Relaxed structures from a DFT study of Zr on Al's site at the I1 stacking fault on (0001) in AlN (P63mc)

They can include metastable forms and reference structures, such as a clean host or a free molecule. Learned potentials proposed many of the starting structures, and made any amorphous part.

A guest at one site (Al131N132Zr, charge +1), relaxed in r2SCAN:
264
Lattice="9.3213 -5.3817 0 0 10.7633 0 -1.5536 0.8969 27.4203" pbc="T T T"
Al 7.768 -2.691 -0.002
Al 7.768 2.691 -0.002
Al 0.001 5.381 -0.002
Al 3.108 5.381 -0.002
Al 6.215 5.381 -0.002
N 4.661 -2.691 1.891
N 7.768 -2.691 1.891
N 0.001 0 1.891
N 3.108 0 1.89
N 6.215 0 1.891
N 1.554 2.69 1.891
N 4.661 2.691 1.891
N 7.768 2.691 1.892
N 0.001 5.381 1.891
N 3.108 5.382 1.892
N 6.215 5.381 1.891
N 1.554 8.072 1.891
Al 7.769 -4.485 2.483
Al 3.108 -1.794 2.483
Al 6.215 -1.794 2.483
Al 1.554 0.897 2.483
Al 4.661 0.897 2.483
Al 7.768 0.897 2.484
Al 0.001 3.587 2.483
Al 3.107 3.587 2.483
Al 6.214 3.587 2.484
Al 1.554 6.279 2.484
Al 4.661 6.278 2.484
Al 0.001 8.969 2.483
N 7.769 -4.485 4.38
N 3.107 -1.794 4.379
N 6.215 -1.794 4.38
N 1.554 0.897 4.38
N 4.661 0.897 4.379
N 7.768 0.897 4.38
N 0.001 3.587 4.38
N 3.107 3.587 4.379
N 6.214 3.587 4.38
N 1.554 6.279 4.38
N 4.661 6.278 4.38
N 0.001 8.97 4.379
Al 4.661 -2.691 4.967
Al 7.769 -2.691 4.968
Al 0.001 0 4.968
Al 3.107 0 4.968
Al 6.214 0 4.967
Al 1.554 2.69 4.968
Al 4.661 2.69 4.968
Al 7.769 2.691 4.967
Al 0.001 5.381 4.967
Al 3.108 5.381 4.967
Al 6.215 5.382 4.967
Al 1.554 8.073 4.968
N 4.66 -2.691 6.866
N 7.769 -2.692 6.867
N 0.001 0 6.868
N 3.107 0 6.867
N 6.214 0 6.866
N 1.554 2.69 6.868
N 4.66 2.69 6.867
N 7.769 2.691 6.866
N 0.001 5.38 6.866
N 3.107 5.38 6.866
N 6.216 5.382 6.866
N 1.554 8.073 6.867
Al 6.215 -1.794 7.448
Al 7.768 0.897 7.448
Al 6.214 3.587 7.448
Al 1.554 6.279 7.448
Al 4.661 6.278 7.448
Al 7.769 -4.486 7.452
Al 3.107 -1.793 7.452
Al 1.554 0.897 7.453
Al 4.66 0.896 7.452
Al 0.001 3.587 7.452
Al 3.107 3.587 7.452
Al 0 8.97 7.452
N 6.216 -1.795 9.348
N 7.768 0.897 9.348
N 6.213 3.587 9.348
N 1.554 6.28 9.348
N 4.661 6.278 9.348
N 7.77 -4.486 9.355
N 3.108 -1.792 9.355
N 1.554 0.897 9.356
N 4.659 0.895 9.355
N 0.002 3.587 9.355
N 3.105 3.587 9.355
N 0 8.971 9.355
Al 4.663 -2.692 9.928
Al 7.768 -2.691 9.931
Al 0.002 0.001 9.938
Al 3.105 0.001 9.938
Al 6.216 -0.002 9.928
Al 1.554 2.688 9.938
Al 4.661 2.691 9.931
Al 7.766 2.69 9.928
Al 0.001 5.384 9.928
Al 3.107 5.384 9.928
Al 6.213 5.379 9.928
Al 1.554 8.072 9.931
N 4.666 -2.692 11.83
N 7.769 -2.691 11.835
N 6.218 -0.004 11.83
N 4.661 2.69 11.835
N 7.763 2.689 11.83
N 0.002 5.386 11.83
N 3.106 5.386 11.83
N 6.211 5.378 11.83
N 1.554 8.073 11.835
N 0.004 0.002 11.851
N 3.103 0.002 11.851
N 1.554 2.686 11.851
Al 6.215 -1.795 12.415
Al 1.554 0.897 12.435
Al 4.671 0.895 12.407
Al 7.768 0.897 12.411
Al -0.003 3.597 12.407
Al 3.111 3.597 12.407
Al 6.214 3.587 12.415
Al 1.554 6.279 12.415
Al 4.661 6.278 12.411
Al 7.758 6.277 12.407
Al -0.006 8.962 12.407
Al 3.114 8.962 12.407
N 6.213 -1.793 14.336
N 4.678 0.893 14.324
N 7.768 0.897 14.326
N -0.005 3.604 14.323
N 3.113 3.604 14.324
N 6.216 3.589 14.336
N 1.554 6.276 14.336
N 4.661 6.278 14.326
N 7.751 6.275 14.324
N -0.011 8.956 14.324
N 3.119 8.956 14.324
N 1.554 0.897 14.425
Al 4.662 -0.898 14.928
Al 7.758 -0.888 14.93
Al -0.051 1.823 14.887
Al 3.159 1.823 14.887
Al 6.228 1.798 14.93
Al 1.554 4.485 14.928
Al 4.671 4.494 14.93
Al 7.767 4.484 14.928
Al -0.003 7.162 14.93
Al 3.111 7.162 14.93
Al 6.201 7.179 14.93
Al 1.554 9.807 14.887
N 4.647 -0.889 16.84
N 7.741 -0.876 16.834
N 6.246 1.807 16.834
N -0.141 1.875 16.791
N 3.249 1.875 16.791
N 1.554 4.468 16.84
N 4.688 4.505 16.834
N 7.782 4.493 16.84
N -0.004 7.142 16.834
N 3.112 7.142 16.834
N 6.183 7.188 16.834
N 1.554 9.703 16.791
Al 6.206 -1.789 17.434
Zr 1.554 0.897 17.357
Al 4.732 0.9 17.44
Al 7.768 0.897 17.44
Al -0.038 3.647 17.44
Al 3.146 3.647 17.44
Al 6.223 3.592 17.434
Al 1.554 6.269 17.434
Al 4.661 6.278 17.44
Al 7.697 6.282 17.439
Al -0.032 8.906 17.439
Al 3.14 8.906 17.44
N 7.766 -4.482 19.333
N 6.212 -1.792 19.332
N 4.663 0.9 19.333
N 7.768 0.897 19.337
N -0.003 3.588 19.333
N 3.111 3.588 19.333
N 6.218 3.589 19.332
N 1.554 6.275 19.332
N 4.661 6.278 19.337
N 0.002 8.966 19.333
N 3.106 8.966 19.333
N 1.554 0.897 19.42
Al 6.207 -3.584 19.943
Al 4.662 -0.898 19.941
Al 7.761 -0.893 19.943
Al 6.222 1.798 19.943
Al 1.554 4.485 19.941
Al 4.668 4.489 19.943
Al 7.767 4.484 19.941
Al 0.001 7.167 19.943
Al 3.107 7.167 19.943
Al -0.032 1.813 19.976
Al 3.14 1.813 19.976
Al 1.554 9.829 19.976
N 6.214 -3.587 21.832
N 4.66 -0.896 21.831
N 7.767 -0.897 21.832
N -0.006 1.797 21.849
N 3.114 1.797 21.849
N 6.215 1.794 21.832
N 1.554 4.483 21.831
N 4.662 4.485 21.832
N 7.77 4.485 21.831
N 0.001 7.175 21.832
N 3.107 7.175 21.832
N 1.554 9.859 21.849
Al 6.214 -1.794 22.437
Al 1.554 0.897 22.439
Al 4.667 0.895 22.445
Al 7.768 0.897 22.437
Al -0.001 3.594 22.445
Al 3.109 3.594 22.445
Al 6.215 3.588 22.437
Al 1.554 6.278 22.437
Al 4.661 6.278 22.437
Al 7.762 6.276 22.445
Al -0.004 8.965 22.445
Al 3.112 8.965 22.445
N 3.109 -1.795 24.331
N 6.215 -1.794 24.327
N 1.554 0.897 24.328
N 4.663 0.896 24.331
N 7.768 0.897 24.327
N 0.001 3.589 24.331
N 3.108 3.589 24.331
N 6.215 3.588 24.327
N 1.554 6.278 24.327
N 4.661 6.278 24.327
N 7.767 6.277 24.331
N -0.001 8.968 24.331
Al 6.214 -3.587 24.93
Al 1.554 -0.898 24.929
Al 4.662 -0.898 24.932
Al 7.767 -0.896 24.93
Al 0 1.794 24.929
Al 3.108 1.794 24.929
Al 6.216 1.794 24.93
Al 1.554 4.486 24.932
Al 4.662 4.485 24.93
Al 7.767 4.484 24.932
Al 0 7.174 24.93
Al 3.108 7.174 24.93
N 6.214 -3.588 26.821
N 1.554 -0.897 26.821
N 4.661 -0.897 26.822
N 7.768 -0.897 26.821
N 0 1.794 26.82
N 3.108 1.794 26.821
N 6.215 1.794 26.821
N 1.554 4.485 26.822
N 4.662 4.485 26.821
N 7.768 4.484 26.822
N 0.001 7.175 26.821
N 3.108 7.175 26.821
Al 3.108 -1.794 27.417
Al -1.553 0.897 27.417
Al 1.554 0.897 27.417
Al 4.661 0.897 27.417
Al 0 3.588 27.417
Al 3.108 3.588 27.417
Al 0.001 8.969 27.417

A guest at one site (Al131N132Zr, charge +1), relaxed in r2SCAN:
264
Lattice="9.3213 -5.3817 0 0 10.7633 0 -1.5536 0.8969 27.4203" pbc="T T T"
Al 3.139 -0.018 0.026
Al 1.554 2.728 0.026
Al 9.289 5.363 0.025
N 4.661 -2.691 1.883
N 7.77 -2.691 1.882
N 3.114 -0.003 1.899
N 6.215 0 1.883
N 1.554 2.699 1.899
N 4.659 2.69 1.882
N 7.767 2.691 1.883
N 0 5.383 1.883
N 3.107 5.383 1.883
N 6.214 5.381 1.883
N 1.554 8.075 1.882
N -0.006 10.76 1.899
Al 6.215 -1.794 2.487
Al 1.554 0.897 2.49
Al 4.667 0.899 2.495
Al 7.768 0.897 2.487
Al -0.005 3.592 2.495
Al 3.112 3.592 2.495
Al 6.214 3.588 2.487
Al 1.554 6.279 2.487
Al 4.661 6.279 2.487
Al 7.762 6.281 2.495
Al -0.001 8.964 2.495
Al 3.109 8.964 2.495
N 7.766 -4.483 4.382
N 6.214 -1.794 4.378
N 1.554 0.897 4.379
N 4.662 0.898 4.382
N 7.768 0.897 4.378
N -0.002 3.589 4.382
N 3.109 3.589 4.382
N 6.214 3.588 4.378
N 1.554 6.279 4.378
N 4.661 6.279 4.378
N 0 8.968 4.382
N 3.107 8.968 4.382
Al 4.662 -2.691 4.981
Al 7.767 -2.69 4.983
Al 0 0 4.98
Al 3.107 0 4.98
Al 6.215 0 4.981
Al 1.554 2.692 4.98
Al 4.662 2.692 4.983
Al 7.767 2.69 4.981
Al 0 5.383 4.981
Al 3.107 5.383 4.981
Al 6.213 5.382 4.981
Al 1.554 8.072 4.983
N 4.661 -2.691 6.872
N 7.768 -2.69 6.873
N 0 0 6.872
N 3.107 0 6.872
N 6.215 0 6.872
N 1.554 2.691 6.872
N 4.661 2.691 6.873
N 7.767 2.691 6.872
N 0 5.383 6.872
N 3.107 5.383 6.872
N 6.214 5.382 6.872
N 1.554 8.072 6.873
Al 7.768 -4.485 7.469
Al 3.107 -1.794 7.469
Al 6.214 -1.794 7.47
Al 1.554 0.897 7.468
Al 4.661 0.897 7.469
Al 7.768 0.897 7.469
Al 0 3.588 7.469
Al 3.107 3.588 7.469
Al 6.214 3.588 7.47
Al 1.554 6.279 7.47
Al 4.661 6.279 7.469
Al 0 8.97 7.469
N 7.768 -4.484 9.362
N 3.107 -1.794 9.363
N 6.214 -1.794 9.363
N 1.553 0.897 9.362
N 4.661 0.897 9.363
N 7.768 0.897 9.363
N 0 3.588 9.362
N 3.107 3.588 9.362
N 6.214 3.588 9.363
N 1.554 6.279 9.363
N 4.661 6.279 9.363
N 0 8.97 9.362
Al 4.661 -2.69 9.955
Al 7.768 -2.691 9.955
Al 0 0 9.955
Al 3.107 0 9.955
Al 6.214 0 9.955
Al 1.554 2.691 9.955
Al 4.661 2.691 9.955
Al 7.768 2.691 9.955
Al 0 5.382 9.955
Al 3.107 5.382 9.955
Al 6.215 5.382 9.955
Al 1.553 8.073 9.955
N 4.661 -2.69 11.852
N 7.768 -2.691 11.852
N 0 0 11.852
N 3.106 0.001 11.852
N 6.214 0 11.852
N 1.553 2.691 11.852
N 4.661 2.692 11.852
N 7.768 2.691 11.852
N 0 5.381 11.852
N 3.108 5.382 11.852
N 6.215 5.382 11.852
N 1.553 8.072 11.852
Al 7.768 -4.484 12.441
Al 3.106 -1.793 12.44
Al 6.214 -1.794 12.441
Al 1.553 0.897 12.441
Al 4.66 0.898 12.44
Al 7.768 0.896 12.44
Al 0 3.587 12.441
Al 3.107 3.588 12.441
Al 6.215 3.588 12.44
Al 1.554 6.278 12.44
Al 4.661 6.279 12.44
Al 0 8.97 12.441
N 7.769 -4.484 14.354
N 3.106 -1.793 14.352
N 6.215 -1.794 14.354
N 1.552 0.898 14.354
N 4.659 0.898 14.352
N 7.768 0.896 14.352
N 0 3.587 14.354
N 3.106 3.587 14.354
N 6.215 3.589 14.352
N 1.554 6.277 14.352
N 4.662 6.279 14.352
N 0 8.971 14.354
Al 4.661 -0.897 14.946
Al 6.214 1.794 14.946
Al 4.661 4.485 14.946
Al 0 7.176 14.946
Al 3.107 7.176 14.946
Al 6.216 -3.588 14.951
Al 1.553 -0.895 14.951
Al 7.769 -0.898 14.951
Al 0 1.794 14.954
Al 3.106 1.793 14.951
Al 1.552 4.484 14.951
Al 7.768 4.486 14.951
N 4.661 -0.897 16.845
N 6.214 1.794 16.846
N 4.66 4.484 16.845
N 0 7.176 16.845
N 3.107 7.176 16.846
N 6.217 -3.589 16.854
N 1.554 -0.894 16.854
N 7.77 -0.898 16.854
N 0 1.794 16.859
N 3.105 1.792 16.854
N 1.551 4.484 16.854
N 7.768 4.488 16.854
Al 7.769 -4.484 17.44
Al 3.109 -1.794 17.426
Al 6.213 -1.793 17.427
Al 1.552 0.898 17.44
Al 4.662 0.895 17.426
Al 7.768 0.899 17.426
Al 0 3.586 17.44
Al 3.108 3.589 17.427
Al 6.212 3.587 17.426
Al 1.553 6.281 17.426
Al 4.659 6.277 17.426
Al 0 8.968 17.427
N 3.11 -1.795 19.327
N 6.211 -1.792 19.328
N 4.663 0.895 19.327
N 7.769 0.9 19.327
N 3.11 3.59 19.328
N 6.211 3.587 19.327
N 1.553 6.282 19.327
N 4.658 6.276 19.327
N 0 8.966 19.328
N 7.771 -4.483 19.356
N 1.55 0.899 19.356
N 0 3.584 19.356
Al 4.659 -0.896 19.912
Al 7.758 -0.889 19.904
Al 0 1.794 19.938
Al 3.119 1.799 19.904
Al 6.214 1.794 19.908
Al 1.564 4.492 19.904
Al 4.662 4.485 19.912
Al 7.766 4.472 19.904
Al 0 7.174 19.912
Al 3.107 7.176 19.908
Al 6.203 7.181 19.904
Al 1.555 9.854 19.904
N 4.661 -0.897 21.818
N 7.753 -0.884 21.806
N 3.126 1.8 21.806
N 6.214 1.794 21.809
N 1.568 4.498 21.806
N 4.661 4.485 21.818
N 7.764 4.465 21.806
N 0 7.176 21.818
N 3.107 7.176 21.809
N 6.195 7.182 21.806
N 1.558 9.847 21.806
N 0 1.794 21.904
Al 1.605 0.868 22.348
Al 0 3.647 22.348
Al 7.717 6.249 22.348
Al 6.212 -1.792 22.399
Al 4.674 0.894 22.4
Al 7.764 0.91 22.4
Al 3.11 3.589 22.399
Al 6.205 3.578 22.4
Al 1.557 6.292 22.4
Al 4.648 6.276 22.4
Al 0 8.966 22.399
Al 3.116 8.96 22.4
N 6.228 -1.802 24.31
N 1.695 0.816 24.257
N 4.692 0.884 24.305
N 7.763 0.931 24.305
N 3.094 3.58 24.31
N 6.188 3.567 24.305
N 0 3.751 24.256
N 7.627 6.197 24.256
N 1.558 6.312 24.305
N 4.629 6.266 24.305
N 3.134 8.949 24.305
N 0 8.985 24.31
Zr 0 1.794 24.825
Al 4.669 -0.901 24.905
Al 7.736 -0.834 24.909
Al 3.177 1.791 24.909
Al 6.214 1.794 24.911
Al 7.73 4.426 24.909
Al 1.586 4.547 24.909
Al 4.653 4.48 24.905
Al 0 7.185 24.905
Al 3.107 7.176 24.911
Al 6.144 7.172 24.909
Al 1.592 9.808 24.909
N 1.557 -0.897 26.802
N 4.664 -0.898 26.803
N 7.77 -0.894 26.802
N 3.109 1.791 26.802
N 6.214 1.794 26.808
N 1.552 4.488 26.802
N 4.658 4.483 26.803
N 7.765 4.485 26.802
N 0 7.179 26.803
N 3.107 7.176 26.808
N 6.213 7.173 26.802
N 0 1.794 26.889
Al 3.114 -1.797 27.413
Al 6.214 -1.793 27.411
Al 4.668 0.893 27.413
Al 3.108 3.588 27.411
Al 6.207 3.584 27.413
Al -1.553 6.287 27.413
Al 1.554 6.287 27.413
Al 4.654 6.275 27.413
Al 0 8.969 27.411

A guest at one site (Al131N132Zr, charge +1), relaxed in r2SCAN:
264
Lattice="9.3213 -5.3817 0 0 10.7633 0 -1.5536 0.8969 27.4203" pbc="T T T"
N 4.658 -2.689 1.874
N 7.765 -2.691 1.873
N 3.109 0.003 1.873
N 6.215 0 1.878
N 1.558 2.691 1.873
N 4.664 2.693 1.874
N 7.77 2.688 1.873
N 0.001 5.378 1.874
N 3.108 5.382 1.878
N 6.213 5.385 1.873
N 1.552 8.07 1.873
N 0.001 0 1.959
Al 7.736 -4.466 2.516
Al 3.108 -1.794 2.481
Al 6.208 -1.79 2.484
Al 1.586 0.916 2.516
Al 4.668 0.901 2.484
Al 7.768 0.889 2.484
Al 0.001 3.588 2.481
Al 3.115 3.592 2.484
Al 6.214 3.588 2.481
Al 1.554 6.271 2.484
Al 4.654 6.283 2.484
Al 0.001 8.932 2.516
N 7.762 -4.481 4.39
N 3.106 -1.793 4.372
N 6.214 -1.794 4.373
N 1.56 0.901 4.39
N 4.661 0.898 4.373
N 7.769 0.896 4.373
N 0 3.586 4.372
N 3.108 3.588 4.373
N 6.216 3.589 4.372
N 1.554 6.278 4.373
N 4.661 6.279 4.373
N 0 8.962 4.39
Al 4.661 -2.69 4.978
Al 7.767 -2.685 4.986
Al 0 0 4.981
Al 3.114 -0.002 4.986
Al 6.215 0 4.978
Al 1.555 2.697 4.986
Al 4.662 2.691 4.978
Al 7.764 2.687 4.986
Al 0 5.381 4.978
Al 3.108 5.382 4.978
Al 6.209 5.38 4.986
Al 1.559 8.068 4.986
N 4.661 -2.691 6.869
N 7.768 -2.689 6.873
N 0 0 6.87
N 3.109 -0.001 6.873
N 6.215 0 6.868
N 1.554 2.693 6.873
N 4.661 2.691 6.869
N 7.767 2.69 6.873
N 0 5.382 6.869
N 3.108 5.382 6.868
N 6.213 5.381 6.873
N 1.556 8.072 6.873
Al 7.768 -4.484 7.471
Al 3.109 -1.794 7.473
Al 6.214 -1.793 7.471
Al 1.554 0.897 7.471
Al 4.662 0.898 7.472
Al 7.768 0.896 7.471
Al 0 3.589 7.473
Al 3.109 3.589 7.472
Al 6.213 3.587 7.473
Al 1.554 6.277 7.472
Al 4.66 6.279 7.471
Al 0 8.969 7.471
N 7.768 -4.485 9.362
N 3.108 -1.794 9.364
N 6.214 -1.794 9.363
N 1.554 0.897 9.362
N 4.662 0.897 9.363
N 7.768 0.896 9.363
N 0 3.588 9.364
N 3.108 3.588 9.363
N 6.214 3.588 9.364
N 1.554 6.278 9.363
N 4.661 6.279 9.363
N 0 8.969 9.362
Al 4.661 -2.691 9.96
Al 7.768 -2.691 9.959
Al 0 0 9.959
Al 3.108 0 9.959
Al 6.215 0 9.96
Al 1.554 2.691 9.959
Al 4.661 2.691 9.96
Al 7.768 2.691 9.959
Al 0 5.382 9.96
Al 3.108 5.382 9.96
Al 6.215 5.382 9.959
Al 1.554 8.072 9.959
N 4.661 -2.691 11.854
N 7.768 -2.691 11.853
N 0 0 11.853
N 3.108 0 11.854
N 6.215 0 11.854
N 1.554 2.691 11.854
N 4.661 2.691 11.854
N 7.768 2.691 11.854
N 0 5.382 11.854
N 3.108 5.382 11.854
N 6.215 5.382 11.853
N 1.554 8.073 11.854
Al 7.768 -4.485 12.446
Al 3.107 -1.794 12.447
Al 6.215 -1.794 12.447
Al 1.554 0.897 12.446
Al 4.661 0.897 12.447
Al 7.768 0.897 12.447
Al 0 3.588 12.446
Al 3.108 3.588 12.447
Al 6.215 3.588 12.446
Al 1.554 6.279 12.447
Al 4.661 6.279 12.447
Al 0 8.97 12.446
N 7.768 -4.485 14.356
N 3.107 -1.794 14.356
N 6.215 -1.794 14.356
N 1.553 0.897 14.356
N 4.661 0.897 14.356
N 7.768 0.897 14.357
N 0 3.587 14.356
N 3.108 3.588 14.357
N 6.215 3.588 14.356
N 1.554 6.279 14.356
N 4.662 6.279 14.356
N 0 8.97 14.356
Al 6.215 -3.588 14.957
Al 1.553 -0.897 14.957
Al 4.662 -0.897 14.956
Al 7.768 -0.898 14.957
Al 0 1.794 14.957
Al 3.107 1.794 14.956
Al 6.215 1.795 14.956
Al 1.553 4.485 14.956
Al 4.662 4.485 14.957
Al 7.768 4.485 14.957
Al 0.001 7.176 14.956
Al 3.108 7.175 14.956
N 6.216 -3.588 16.857
N 1.553 -0.896 16.856
N 4.662 -0.898 16.854
N 7.768 -0.898 16.856
N -0.001 1.793 16.856
N 3.106 1.793 16.854
N 6.215 1.795 16.854
N 1.553 4.484 16.854
N 4.662 4.485 16.856
N 7.768 4.486 16.856
N 0.001 7.177 16.854
N 3.109 7.175 16.854
Al 7.768 -4.485 17.443
Al 3.108 -1.794 17.435
Al 6.215 -1.795 17.44
Al 1.553 0.898 17.44
Al 4.661 0.897 17.436
Al 7.768 0.897 17.435
Al 0.001 3.586 17.44
Al 3.108 3.588 17.435
Al 6.216 3.589 17.44
Al 1.554 6.279 17.436
Al 4.663 6.279 17.44
Al -0.001 8.97 17.44
N 7.768 -4.485 19.349
N 3.107 -1.793 19.335
N 6.215 -1.797 19.344
N 1.552 0.899 19.344
N 4.661 0.897 19.336
N 7.768 0.896 19.335
N 0.001 3.585 19.344
N 3.108 3.588 19.335
N 6.218 3.589 19.344
N 1.554 6.279 19.336
N 4.664 6.28 19.344
N -0.002 8.971 19.344
Al 6.216 -3.589 19.93
Al 1.555 -0.898 19.917
Al 4.659 -0.896 19.916
Al 7.768 -0.895 19.917
Al -0.001 1.793 19.93
Al 3.109 1.796 19.916
Al 6.215 1.792 19.916
Al 1.556 4.485 19.916
Al 4.66 4.484 19.917
Al 7.768 4.487 19.93
Al 0 7.173 19.916
Al 3.106 7.177 19.916
N 6.218 -3.59 21.847
N 1.557 -0.899 21.819
N 4.658 -0.896 21.818
N 7.768 -0.893 21.819
N -0.003 1.792 21.847
N 3.11 1.796 21.818
N 6.216 1.791 21.818
N 1.557 4.486 21.818
N 4.658 4.483 21.819
N 7.768 4.489 21.847
N 0 7.172 21.818
N 3.105 7.178 21.818
Al 7.768 -4.485 22.428
Al 3.109 -1.795 22.402
Al 6.213 -1.781 22.395
Al 1.566 0.892 22.395
Al 4.661 0.897 22.398
Al 7.768 0.898 22.402
Al 0.002 3.6 22.395
Al 3.106 3.587 22.402
Al 6.205 3.58 22.395
Al 1.554 6.279 22.398
Al 4.65 6.274 22.395
Al 0.011 8.962 22.395
N 3.108 -1.794 24.309
N 6.211 -1.774 24.297
N 1.573 0.891 24.297
N 4.661 0.897 24.3
N 7.768 0.897 24.309
N 0.005 3.607 24.297
N 3.108 3.588 24.309
N 6.2 3.575 24.297
N 1.554 6.279 24.3
N 4.642 6.273 24.297
N 0.015 8.956 24.297
N 7.768 -4.485 24.394
Al 6.164 -3.558 24.839
Al 0.052 1.824 24.839
Al 7.768 4.426 24.839
Al 1.557 -0.898 24.89
Al 4.652 -0.887 24.891
Al 7.768 -0.894 24.89
Al 3.121 1.797 24.891
Al 6.211 1.781 24.891
Al 1.563 4.495 24.891
Al 4.659 4.483 24.89
Al 0.004 7.163 24.891
Al 3.095 7.179 24.891
N 6.074 -3.506 26.747
N 0.142 1.875 26.747
N 7.768 4.322 26.747
N 1.541 -0.889 26.801
N 4.635 -0.876 26.795
N 7.768 -0.913 26.801
N 3.139 1.807 26.795
N 6.21 1.76 26.795
N 1.581 4.506 26.795
N 4.675 4.493 26.801
N 0.005 7.142 26.795
N 3.076 7.188 26.795
Zr 7.768 -4.485 27.315
Al 3.1 -1.789 27.396
Al 6.177 -1.735 27.4
Al 1.624 0.901 27.4
Al 4.661 0.897 27.402
Al 6.183 3.525 27.4
Al 0.039 3.647 27.4
Al 3.116 3.593 27.396
Al -1.553 6.269 27.396
Al 1.554 6.279 27.402
Al 4.591 6.282 27.4
Al 0.032 8.907 27.4
